Relaxed surfaces of PbGe53 (F-43m)

Miller indices refer to the conventional cell with roughly a = 17.0 Å. A slab's termination, or an adsorbate's site, needn't be the most stable one. Unless it was free, the lattice is the bulk crystal's, which may come from another functional.

A (111) slab (106 Ge and 2 Pb atoms), relaxed in r2SCAN with the first 36 atoms held:
108
Lattice="12.0886 0 0 -6.0443 10.469 0 0 0 31.6951" pbc="T T F"
Ge 2.146 1.239 13.739
Ge 9.942 1.239 13.739
Ge 6.044 7.991 13.739
Ge 6.044 1.161 13.794
Ge 0 4.651 13.789
Ge 4.028 4.654 13.794
Ge 8.061 4.654 13.794
Ge -2.017 8.144 13.789
Ge 2.017 8.144 13.789
Pb 0 0 14.615
Ge 4.058 0.002 14.613
Ge 8.031 0.002 14.613
Ge 2.031 3.513 14.613
Ge 6.044 3.49 14.613
Ge 10.058 3.513 14.613
Ge 0 6.979 14.614
Ge 4.017 6.954 14.613
Ge 8.071 6.954 14.613
Ge 4.028 0.003 17.082
Ge 8.061 0.003 17.082
Ge 2.016 3.487 17.082
Ge 6.044 3.49 17.08
Ge 10.072 3.487 17.082
Ge 0 6.979 17.082
Ge 4.033 6.979 17.082
Ge 8.056 6.979 17.082
Ge 0 0 17.244
Ge 0 2.34 17.93
Ge 4.031 2.327 17.906
Ge 8.057 2.327 17.906
Ge -2.015 5.816 17.905
Ge 2.015 5.816 17.905
Ge 6.044 5.814 17.906
Ge -4.017 9.299 17.93
Ge 0 9.307 17.905
Ge 4.017 9.299 17.93
Ge 0 0 6.748
Ge 6.044 3.49 6.679
Ge 0 6.979 6.75
Ge 4.031 0 7.612
Ge 8.058 0 7.612
Ge -2.015 3.491 7.612
Ge 2.015 3.491 7.612
Ge -4.029 6.978 7.612
Ge 4.029 6.978 7.612
Ge 0 2.175 8.009
Ge 4.171 2.408 7.963
Ge 7.917 2.408 7.963
Ge 6.044 5.653 7.963
Ge -1.884 5.892 8.012
Ge 1.884 5.892 8.012
Ge 0 9.154 8.012
Ge -4.161 9.382 8.009
Ge 4.161 9.382 8.009
Ge 0 2.327 10.513
Ge 4.045 2.335 10.466
Ge 8.044 2.335 10.466
Ge -2.015 5.816 10.513
Ge 2.015 5.816 10.513
Ge 6.044 5.799 10.466
Ge -4.029 9.305 10.513
Ge 0 9.306 10.513
Ge 4.029 9.305 10.513
Ge 2.046 1.181 11.288
Ge 6.044 1.161 11.319
Ge 10.043 1.181 11.288
Ge 0 4.648 11.324
Ge 4.027 4.654 11.319
Ge 8.061 4.654 11.319
Ge -2.019 8.145 11.324
Ge 2.019 8.145 11.324
Ge 6.044 8.107 11.288
Ge 4.021 2.322 20.37
Ge 8.067 2.322 20.37
Ge 0 2.354 20.396
Ge -2.022 5.812 20.373
Ge 2.022 5.812 20.373
Ge 6.044 5.826 20.37
Ge -4.006 9.292 20.396
Ge 0 9.314 20.373
Ge 4.006 9.292 20.396
Ge 2.013 1.162 21.193
Ge 6.044 1.168 21.18
Ge 10.076 1.162 21.193
Ge 0 4.672 21.204
Ge 4.033 4.651 21.18
Ge 8.055 4.651 21.18
Ge -1.998 8.133 21.204
Ge 1.998 8.133 21.204
Ge 6.044 8.145 21.193
Ge 1.884 1.088 23.701
Ge 10.204 1.088 23.701
Ge 6.044 1.317 23.68
Ge 4.163 4.576 23.68
Ge 7.926 4.576 23.68
Ge 0 4.755 23.702
Ge -1.926 8.092 23.702
Ge 1.926 8.092 23.702
Ge 6.044 8.293 23.701
Ge 4.018 0.013 24.051
Ge 8.07 0.013 24.051
Ge 2.02 3.474 24.051
Ge 10.068 3.474 24.051
Ge 4.046 6.983 24.051
Ge 8.043 6.983 24.051
Ge 6.044 3.49 24.945
Ge 0 0 24.956
Pb 0 6.979 25.352

A (110) slab (106 Ge and 2 Pb atoms), relaxed in r2SCAN:
108
Lattice="12.0886 0 0 0 17.0958 0 0 0 24.757" pbc="T T F"
Ge 0 15.545 6.61
Ge 2.015 2.629 6.908
Ge 10.074 2.629 6.908
Ge 4.015 15.882 7.045
Ge 8.074 15.882 7.045
Ge 6.044 2.504 7.065
Ge 0 10.176 7.096
Ge 4.031 10.187 7.135
Ge 8.058 10.187 7.135
Ge 1.994 14.586 7.714
Ge 10.095 14.586 7.714
Ge 0 3.802 7.783
Ge 4.021 3.762 7.781
Ge 8.067 3.762 7.781
Ge 6.044 14.695 7.827
Ge 2.012 8.968 7.866
Ge 6.044 8.964 7.878
Ge 10.077 8.968 7.866
Pb 0 16.957 9.059
Ge 2.208 1.578 9.199
Ge 9.881 1.578 9.199
Ge 6.044 1.395 9.317
Ge 4.025 5.634 9.348
Ge 8.064 5.634 9.348
Ge 0 5.668 9.341
Ge 6.044 7.031 9.335
Ge 0 11.362 9.333
Ge 4.061 17.008 9.294
Ge 8.028 17.008 9.294
Ge 2.023 7.058 9.358
Ge 10.066 7.058 9.358
Ge 4.028 11.396 9.353
Ge 8.061 11.396 9.353
Ge 2.002 12.808 9.38
Ge 6.044 12.818 9.376
Ge 10.087 12.808 9.38
Ge 2.011 2.796 11.335
Ge 10.078 2.796 11.335
Ge 6.044 8.534 11.35
Ge 6.044 2.782 11.351
Ge 0 4.229 11.356
Ge 4.028 4.208 11.362
Ge 8.06 4.208 11.362
Ge 2.015 8.534 11.376
Ge 10.074 8.534 11.376
Ge 0 9.957 11.36
Ge 4.027 9.96 11.373
Ge 8.061 9.96 11.373
Ge 2.015 14.211 11.405
Ge 6.044 14.249 11.391
Ge 10.073 14.211 11.405
Ge 0 15.606 11.433
Ge 4.013 15.66 11.359
Ge 8.075 15.66 11.359
Ge 6.044 7.058 13.324
Ge 2.017 1.412 13.384
Ge 6.044 1.409 13.397
Ge 10.072 1.412 13.384
Ge 0 5.701 13.366
Ge 4.029 5.663 13.352
Ge 8.06 5.663 13.352
Ge 2.031 7.112 13.398
Ge 10.058 7.112 13.398
Ge 0 11.33 13.406
Ge 4.033 11.344 13.422
Ge 8.055 11.344 13.422
Ge 2.016 12.756 13.395
Ge 6.044 12.777 13.401
Ge 10.073 12.756 13.395
Ge 0 17.082 13.407
Ge 4.029 17.082 13.381
Ge 8.059 17.082 13.381
Ge 2.016 2.848 15.404
Ge 6.044 2.814 15.424
Ge 10.072 2.848 15.404
Ge 0 4.27 15.381
Ge 4.042 4.26 15.377
Ge 8.046 4.26 15.377
Ge 0 9.943 15.44
Ge 2.019 14.182 15.409
Ge 6.044 14.216 15.416
Ge 10.069 14.182 15.409
Ge 0 15.579 15.422
Ge 4.021 15.606 15.399
Ge 8.067 15.606 15.399
Ge 1.983 8.46 15.463
Ge 10.105 8.46 15.463
Ge 3.836 10.126 15.558
Ge 8.252 10.126 15.558
Pb 6.044 8.409 15.698
Ge 0 0.416 16.879
Ge 4.032 0.42 16.891
Ge 8.056 0.42 16.891
Ge 0 6.147 16.93
Ge 4.05 6.038 17.043
Ge 8.038 6.038 17.043
Ge 2.023 12.31 16.976
Ge 6.044 12.35 16.974
Ge 10.066 12.31 16.976
Ge 2.013 1.639 17.622
Ge 10.075 1.639 17.622
Ge 6.044 1.628 17.661
Ge 2.03 7.334 17.712
Ge 10.059 7.334 17.712
Ge 0 11.052 17.692
Ge 4.03 11.177 17.849
Ge 8.059 11.177 17.849
Ge 6.044 6.997 18.147

A (111) slab (106 Ge and 2 Pb atoms), relaxed in r2SCAN with the first 36 atoms held:
108
Lattice="12.0886 0 0 -6.0443 10.469 0 0 0 31.7191" pbc="T T F"
Ge 4.028 0.003 13.792
Ge 8.061 0.003 13.792
Ge 2.016 3.487 13.792
Ge 6.044 3.49 13.79
Ge 10.072 3.487 13.792
Ge 0 6.979 13.792
Ge 4.033 6.979 13.792
Ge 8.056 6.979 13.792
Ge 0 0 13.953
Ge 0 2.34 14.639
Ge 4.031 2.327 14.615
Ge 8.057 2.327 14.615
Ge -2.015 5.816 14.614
Ge 2.015 5.816 14.614
Ge 6.044 5.814 14.615
Ge -4.017 9.299 14.639
Ge 0 9.307 14.614
Ge 4.017 9.299 14.639
Ge 0 2.328 17.08
Ge 4.028 2.325 17.082
Ge 8.061 2.325 17.082
Ge -2.016 5.815 17.085
Ge 2.016 5.815 17.085
Ge 6.044 5.818 17.082
Ge -4.028 9.305 17.08
Ge 0 9.308 17.085
Ge 4.028 9.305 17.08
Ge 2.013 1.162 17.905
Ge 6.044 1.165 17.903
Ge 10.075 1.162 17.905
Ge 0 4.634 17.883
Ge 4.031 4.652 17.903
Ge 8.057 4.652 17.903
Ge 6.044 8.144 17.905
Ge -2.031 8.152 17.883
Ge 2.031 8.152 17.883
Ge 0 2.412 6.673
Ge -3.956 9.263 6.673
Ge 3.956 9.263 6.673
Ge -1.974 5.839 7.402
Ge 1.974 5.839 7.402
Ge 0 9.259 7.402
Ge 1.838 1.061 7.663
Ge 10.251 1.061 7.663
Ge 6.044 8.347 7.663
Ge 3.922 2.264 7.856
Ge 8.167 2.264 7.856
Ge 6.044 5.941 7.856
Ge 0 4.53 7.991
Ge -2.122 8.204 7.991
Ge 2.122 8.204 7.991
Ge 6.044 1.091 8.193
Ge 3.967 4.689 8.193
Ge 8.121 4.689 8.193
Ge 2.27 1.311 10.203
Ge 9.818 1.311 10.203
Ge 6.044 7.848 10.203
Ge 0 4.658 10.487
Ge -2.011 8.14 10.487
Ge 2.011 8.14 10.487
Ge 6.044 1.12 10.658
Ge 3.992 4.674 10.658
Ge 8.096 4.674 10.658
Pb 0 0 11.113
Ge -1.998 3.479 11.329
Ge 1.998 3.479 11.329
Ge -4.031 6.999 11.329
Ge 0 6.979 11.305
Ge 4.031 6.999 11.329
Ge -2.033 10.46 11.329
Ge 2.033 10.46 11.329
Ge 6.044 3.49 11.356
Ge 1.982 1.144 20.364
Ge 6.044 1.129 20.354
Ge 10.107 1.144 20.364
Ge 0 4.515 20.363
Ge 4 4.67 20.354
Ge 8.089 4.67 20.354
Ge -2.134 8.211 20.363
Ge 2.134 8.211 20.363
Ge 6.044 8.181 20.364
Ge 6.044 3.49 21.066
Ge 3.999 0.046 21.2
Ge 8.09 0.046 21.2
Ge 2.039 3.44 21.2
Ge 10.05 3.44 21.2
Ge 4.085 6.983 21.2
Ge 8.004 6.983 21.2
Ge 0 0 21.3
Pb 0 6.979 21.433
Ge 6.044 3.49 23.563
Ge -1.826 3.487 23.705
Ge 1.826 3.487 23.705
Ge -3.938 7.144 23.705
Ge 3.938 7.144 23.705
Ge -2.112 10.307 23.705
Ge 2.112 10.307 23.705
Ge 0 0 23.761
Ge 3.931 2.27 23.876
Ge 8.157 2.27 23.876
Ge 6.044 5.93 23.876
Ge 0 6.979 24.187
Ge -2.094 5.77 24.621
Ge 2.094 5.77 24.621
Ge 0 9.398 24.621
Ge 0 2.245 24.891
Ge -4.1 9.346 24.891
Ge 4.1 9.346 24.891

A (111) slab (106 Ge and 2 Pb atoms), relaxed in r2SCAN with the first 36 atoms held:
108
Lattice="12.0886 0 0 -6.0443 10.469 0 0 0 31.7191" pbc="T T F"
Ge 4.028 0.003 13.792
Ge 8.061 0.003 13.792
Ge 2.016 3.487 13.792
Ge 6.044 3.49 13.79
Ge 10.072 3.487 13.792
Ge 0 6.979 13.792
Ge 4.033 6.979 13.792
Ge 8.056 6.979 13.792
Ge 0 0 13.953
Ge 0 2.34 14.639
Ge 4.031 2.327 14.615
Ge 8.057 2.327 14.615
Ge -2.015 5.816 14.614
Ge 2.015 5.816 14.614
Ge 6.044 5.814 14.615
Ge -4.017 9.299 14.639
Ge 0 9.307 14.614
Ge 4.017 9.299 14.639
Ge 0 2.328 17.08
Ge 4.028 2.325 17.082
Ge 8.061 2.325 17.082
Ge -2.016 5.815 17.085
Ge 2.016 5.815 17.085
Ge 6.044 5.818 17.082
Ge -4.028 9.305 17.08
Ge 0 9.308 17.085
Ge 4.028 9.305 17.08
Ge 2.013 1.162 17.905
Ge 6.044 1.165 17.903
Ge 10.075 1.162 17.905
Ge 0 4.634 17.883
Ge 4.031 4.652 17.903
Ge 8.057 4.652 17.903
Ge 6.044 8.144 17.905
Ge -2.031 8.152 17.883
Ge 2.031 8.152 17.883
Ge 0 2.404 6.694
Ge -3.962 9.267 6.694
Ge 3.962 9.267 6.694
Ge -1.971 5.841 7.359
Ge 1.971 5.841 7.359
Ge 0 9.256 7.359
Ge 1.84 1.063 7.709
Ge 10.248 1.063 7.709
Ge 6.044 8.344 7.709
Ge 3.936 2.273 7.777
Ge 8.152 2.273 7.777
Ge 6.044 5.924 7.777
Ge 0 4.53 7.99
Ge -2.121 8.204 7.99
Ge 2.121 8.204 7.99
Ge 6.044 1.088 8.168
Ge 3.964 4.69 8.168
Ge 8.124 4.69 8.168
Ge 2.246 1.296 10.236
Ge 9.843 1.296 10.236
Ge 6.044 7.876 10.236
Ge 0 4.66 10.482
Ge -2.008 8.139 10.482
Ge 2.008 8.139 10.482
Ge 6.044 1.128 10.642
Ge 3.999 4.67 10.642
Ge 8.089 4.67 10.642
Pb 0 0 11.146
Ge -1.998 3.481 11.326
Ge 1.998 3.481 11.326
Ge -4.028 6.998 11.326
Ge 0 6.979 11.308
Ge 4.028 6.998 11.326
Ge -2.03 10.459 11.326
Ge 2.03 10.459 11.326
Ge 6.044 3.49 11.355
Ge 1.978 1.142 20.366
Ge 6.044 1.131 20.361
Ge 10.111 1.142 20.366
Ge 0 4.511 20.358
Ge 4.002 4.669 20.361
Ge 8.087 4.669 20.361
Ge -2.138 8.214 20.358
Ge 2.138 8.214 20.358
Ge 6.044 8.185 20.366
Ge 6.044 3.49 21.075
Ge 3.996 0.046 21.192
Ge 8.092 0.046 21.192
Ge 2.038 3.438 21.192
Ge 10.051 3.438 21.192
Ge 4.086 6.985 21.192
Ge 8.003 6.985 21.192
Ge 0 0 21.3
Pb 0 6.979 21.396
Ge 6.044 3.49 23.582
Ge -1.822 3.452 23.7
Ge 1.822 3.452 23.7
Ge -3.966 7.165 23.7
Ge 3.966 7.165 23.7
Ge -2.144 10.321 23.7
Ge 2.144 10.321 23.7
Ge 0 0 23.764
Ge 3.946 2.278 23.933
Ge 8.143 2.278 23.933
Ge 6.044 5.913 23.933
Ge 0 6.979 24.164
Ge -2.093 5.771 24.47
Ge 2.093 5.771 24.47
Ge 0 9.396 24.47
Ge 0 2.235 24.912
Ge -4.109 9.351 24.912
Ge 4.109 9.351 24.912

A (100) slab (106 Ge and 2 Pb atoms), relaxed in r2SCAN with the first 54 atoms held:
108
Lattice="12.0886 0 0 0 12.0886 0 0 0 31.424" pbc="T T F"
Ge 3.898 6.044 12.722
Ge 8.191 6.044 12.722
Ge 0 2.016 12.814
Ge 4.028 2.017 12.818
Ge 8.061 2.017 12.818
Ge 0 6.044 12.818
Ge 0 10.072 12.814
Ge 4.028 10.072 12.818
Ge 8.061 10.072 12.818
Ge 2.013 2.013 14.24
Ge 6.044 1.987 14.243
Ge 10.075 2.013 14.24
Ge 1.987 6.044 14.237
Pb 6.044 6.044 14.24
Ge 10.102 6.044 14.237
Ge 2.013 10.075 14.24
Ge 6.044 10.102 14.243
Ge 10.075 10.075 14.24
Ge 2.016 0 15.666
Ge 6.044 0 15.662
Ge 10.072 0 15.666
Ge 2.017 4.028 15.662
Ge 10.072 4.028 15.662
Ge 2.017 8.061 15.662
Ge 10.072 8.061 15.662
Ge 6.044 3.898 15.758
Ge 6.044 8.191 15.758
Ge 0 0 17.087
Ge 4.031 0 17.091
Ge 8.058 0 17.091
Ge 0 4.029 17.089
Ge 4.017 4.013 17.109
Ge 8.071 4.013 17.109
Ge 0 8.06 17.089
Ge 4.017 8.075 17.109
Ge 8.071 8.075 17.109
Ge 0 2.011 18.514
Ge 4.028 2.017 18.514
Ge 8.061 2.017 18.514
Ge 0 6.044 18.514
Ge 4.033 6.044 18.514
Ge 8.056 6.044 18.514
Ge 0 10.077 18.514
Ge 4.028 10.072 18.514
Ge 8.061 10.072 18.514
Ge 2.031 2.027 19.919
Ge 6.044 2.013 19.938
Ge 10.058 2.027 19.919
Ge 2.015 6.044 19.939
Ge 6.044 6.044 19.941
Ge 10.073 6.044 19.939
Ge 2.031 10.062 19.919
Ge 6.044 10.075 19.938
Ge 10.058 10.062 19.919
Ge 11.809 10.777 7.188
Ge 0.101 1.084 7.943
Ge 5.404 1.897 8.214
Ge 9.949 1.987 8.347
Ge 10.558 6 8.33
Ge 2.445 1.867 8.459
Ge 1.353 10.08 8.815
Ge 9.904 10.102 8.795
Ge 7.093 5.767 8.893
Ge 7.134 9.988 8.986
Ge 0.923 5.909 9.051
Ge 6.061 0.027 9.845
Ge 5.872 3.848 9.822
Ge 10.147 3.987 9.835
Ge 1.953 3.846 9.921
Ge 6.13 7.877 9.883
Ge 10.165 7.935 9.917
Ge 1.97 7.984 9.91
Ge 10.046 0.118 10.044
Ge 2.072 12.058 10.059
Ge 8.085 4.034 11.236
Ge 3.956 4.033 11.347
Ge 4.045 8.076 11.306
Ge 8.016 0.039 11.418
Ge 12.03 3.999 11.403
Ge 8.162 8.074 11.366
Ge 12.078 8.084 11.436
Ge 4.118 12.045 11.413
Ge 12.083 12.073 11.429
Ge 6.013 4.03 21.296
Ge 5.973 8.054 21.294
Ge 10.078 8.069 21.348
Ge 6.032 12.087 21.292
Ge 2.036 4.028 21.381
Ge 9.992 4.025 21.433
Ge 2.067 8.057 21.407
Ge 1.942 12.065 21.413
Ge 10.134 12.068 21.418
Ge 12.081 4.722 22.55
Ge 4.041 11.978 22.742
Ge 8.027 0.19 22.755
Ge 4.06 4.188 22.844
Ge 8.029 8.126 22.789
Ge 12.043 8.49 22.764
Ge 7.94 3.975 22.862
Ge 4.106 8.091 22.863
Pb 0.008 11.442 23.34
Ge 4.948 2.015 23.564
Ge 6.957 6.097 23.634
Ge 6.985 10.215 23.563
Ge 0.897 6.555 23.942
Ge 4.591 10.096 24.345
Ge 7.368 2.027 24.368
Ge 4.511 6.125 24.423

A (311) slab (106 Ge and 2 Pb atoms), relaxed in r2SCAN with the first 53 atoms held:
108
Lattice="12.0886 0 0 -6.0443 20.0466 0 0 0 24.3047" pbc="T T F"
Ge 0 1.214 10.218
Ge 4.013 1.234 10.207
Ge 8.075 1.234 10.207
Ge -2.027 7.903 10.245
Ge 2.027 7.903 10.245
Ge 6.044 7.898 10.22
Ge -4.031 14.578 10.219
Ge 0 14.553 10.21
Ge 4.031 14.578 10.219
Ge 2.011 5.467 10.649
Ge 6.044 5.467 10.649
Ge 10.077 5.467 10.649
Ge 0 12.151 10.647
Ge -2.146 18.871 10.565
Ge 2.146 18.871 10.565
Ge 4.028 12.149 10.65
Ge 8.061 12.149 10.65
Ge 6.044 18.831 10.652
Ge 0 4.859 11.94
Ge 4.029 4.86 11.938
Ge 8.06 4.86 11.938
Ge -2.013 11.542 11.939
Ge 2.013 11.542 11.939
Ge 6.044 11.543 11.936
Ge -4.058 18.225 11.935
Pb 0 18.224 11.938
Ge 4.058 18.225 11.935
Ge 0 2.429 12.366
Ge 4.028 2.427 12.369
Ge 8.061 2.427 12.369
Ge -2.017 9.111 12.367
Ge 2.017 9.111 12.367
Ge 6.044 9.115 12.369
Ge 0 15.636 12.396
Ge -4.028 15.794 12.365
Ge 4.028 15.794 12.365
Ge 4.013 8.502 13.633
Ge 8.075 8.502 13.633
Ge 2.013 1.824 13.657
Ge 6.044 1.847 13.671
Ge 10.075 1.824 13.657
Ge 0 8.506 13.656
Ge -2.027 15.164 13.667
Ge 2.027 15.164 13.667
Ge 6.044 15.186 13.656
Ge 0 6.077 14.085
Ge 4.028 6.075 14.089
Ge 8.061 6.075 14.089
Ge -2.017 12.759 14.087
Ge 2.017 12.759 14.087
Ge 6.044 12.754 14.084
Ge -4.028 19.442 14.084
Ge 4.028 19.442 14.084
Ge 0 19.104 7.298
Ge 4.091 5.667 7.538
Ge 7.998 5.667 7.538
Ge -2.026 12.229 7.664
Ge 2.026 12.229 7.664
Ge 6.044 12.195 7.722
Ge 0 5.638 8.02
Ge -3.93 18.958 8.068
Ge 3.93 18.958 8.068
Ge -1.84 17.635 8.322
Ge 1.84 17.635 8.322
Ge 2.094 4.343 8.368
Ge 6.044 4.285 8.435
Ge 9.995 4.343 8.368
Ge 0 10.941 8.409
Ge 4.02 10.898 8.433
Ge 8.069 10.898 8.433
Ge 6.044 17.625 8.423
Ge 6.044 1.583 8.798
Ge 4.03 8.251 8.846
Ge 8.059 8.251 8.846
Ge -2.017 14.944 8.832
Ge 2.017 14.944 8.832
Ge 6.044 14.929 8.841
Ge 2.007 1.663 8.864
Ge 10.082 1.663 8.864
Ge 0 8.282 8.904
Ge 0 19.504 14.329
Ge 4.026 12.285 15.419
Ge 8.063 12.285 15.419
Ge 0 12.385 15.438
Ge 6.044 5.713 15.483
Ge 2.005 5.783 15.488
Ge 10.083 5.783 15.488
Ge 6.044 19.006 15.505
Ge -2.073 19.11 15.647
Ge 2.073 19.11 15.647
Ge 6.044 3.16 15.931
Ge 4.131 9.7 15.882
Ge 7.958 9.7 15.882
Ge 0 9.781 15.924
Ge 4.008 1.734 16.027
Ge 8.081 1.734 16.027
Ge 1.98 3.127 15.979
Ge 10.109 3.127 15.979
Ge -2.053 16.234 15.98
Ge 2.053 16.234 15.98
Ge 6.044 16.184 15.974
Ge 0 1.624 16.078
Ge -2.041 8.445 16.207
Ge 2.041 8.445 16.207
Ge 0 14.901 16.387
Ge -4.03 14.781 16.508
Ge 4.03 14.781 16.508
Pb 6.044 8.12 17.302

A (311) slab (106 Ge and 2 Pb atoms), relaxed in r2SCAN with the first 53 atoms held:
108
Lattice="12.0886 0 0 -6.0443 20.0466 0 0 0 24.3047" pbc="T T F"
Ge 0 1.214 10.218
Ge 4.013 1.234 10.207
Ge 8.075 1.234 10.207
Ge -2.027 7.903 10.245
Ge 2.027 7.903 10.245
Ge 6.044 7.898 10.22
Ge -4.031 14.578 10.219
Ge 0 14.553 10.21
Ge 4.031 14.578 10.219
Ge 2.011 5.467 10.649
Ge 6.044 5.467 10.649
Ge 10.077 5.467 10.649
Ge 0 12.151 10.647
Ge -2.146 18.871 10.565
Ge 2.146 18.871 10.565
Ge 4.028 12.149 10.65
Ge 8.061 12.149 10.65
Ge 6.044 18.831 10.652
Ge 0 4.859 11.94
Ge 4.029 4.86 11.938
Ge 8.06 4.86 11.938
Ge -2.013 11.542 11.939
Ge 2.013 11.542 11.939
Ge 6.044 11.543 11.936
Ge -4.058 18.225 11.935
Pb 0 18.224 11.938
Ge 4.058 18.225 11.935
Ge 0 2.429 12.366
Ge 4.028 2.427 12.369
Ge 8.061 2.427 12.369
Ge -2.017 9.111 12.367
Ge 2.017 9.111 12.367
Ge 6.044 9.115 12.369
Ge 0 15.636 12.396
Ge -4.028 15.794 12.365
Ge 4.028 15.794 12.365
Ge 4.013 8.502 13.633
Ge 8.075 8.502 13.633
Ge 2.013 1.824 13.657
Ge 6.044 1.847 13.671
Ge 10.075 1.824 13.657
Ge 0 8.506 13.656
Ge -2.027 15.164 13.667
Ge 2.027 15.164 13.667
Ge 6.044 15.186 13.656
Ge 0 6.077 14.085
Ge 4.028 6.075 14.089
Ge 8.061 6.075 14.089
Ge -2.017 12.759 14.087
Ge 2.017 12.759 14.087
Ge 6.044 12.754 14.084
Ge -4.028 19.442 14.084
Ge 4.028 19.442 14.084
Ge 0 19.059 7.311
Ge -1.995 12.301 7.427
Ge 1.995 12.301 7.427
Ge 4.085 5.692 7.608
Ge 8.004 5.692 7.608
Ge 0 5.699 8.024
Ge 6.044 12.151 8.033
Ge -3.923 18.944 8.059
Ge 3.923 18.944 8.059
Ge -1.844 17.6 8.343
Ge 1.844 17.6 8.343
Ge 2.077 4.35 8.365
Ge 6.044 4.275 8.433
Ge 10.012 4.35 8.365
Ge 3.909 10.932 8.409
Ge 8.179 10.932 8.409
Ge 0 11.022 8.391
Ge 6.044 17.629 8.403
Ge 2.009 1.64 8.839
Ge 6.044 1.562 8.798
Ge 10.08 1.64 8.839
Ge -2.016 14.927 8.806
Ge 2.016 14.927 8.806
Ge 6.044 14.904 8.843
Ge 4.035 8.291 8.858
Ge 8.054 8.291 8.858
Ge 0 8.366 8.913
Ge 0 19.519 14.356
Ge 0 12.23 15.425
Ge 4.022 12.171 15.401
Ge 8.066 12.171 15.401
Ge 6.044 5.749 15.498
Ge 2.009 5.788 15.458
Ge 10.079 5.788 15.458
Ge 6.044 19.15 15.584
Ge -2.089 19.219 15.699
Ge 2.089 19.219 15.699
Ge 6.044 3.212 15.912
Ge 0 9.637 15.911
Ge 4.105 9.607 15.892
Ge 7.984 9.607 15.892
Ge 0 1.746 16.01
Ge 4.008 1.803 16.019
Ge 8.08 1.803 16.019
Ge 1.993 3.216 15.962
Ge 10.096 3.216 15.962
Ge -2.036 16.141 16.062
Ge 2.036 16.141 16.062
Ge 6.044 16.109 16.05
Ge 0 14.712 16.233
Ge -4.03 14.629 16.292
Ge 4.03 14.629 16.292
Ge -2.041 8.374 16.549
Ge 2.041 8.374 16.549
Pb 6.044 8.133 17.355
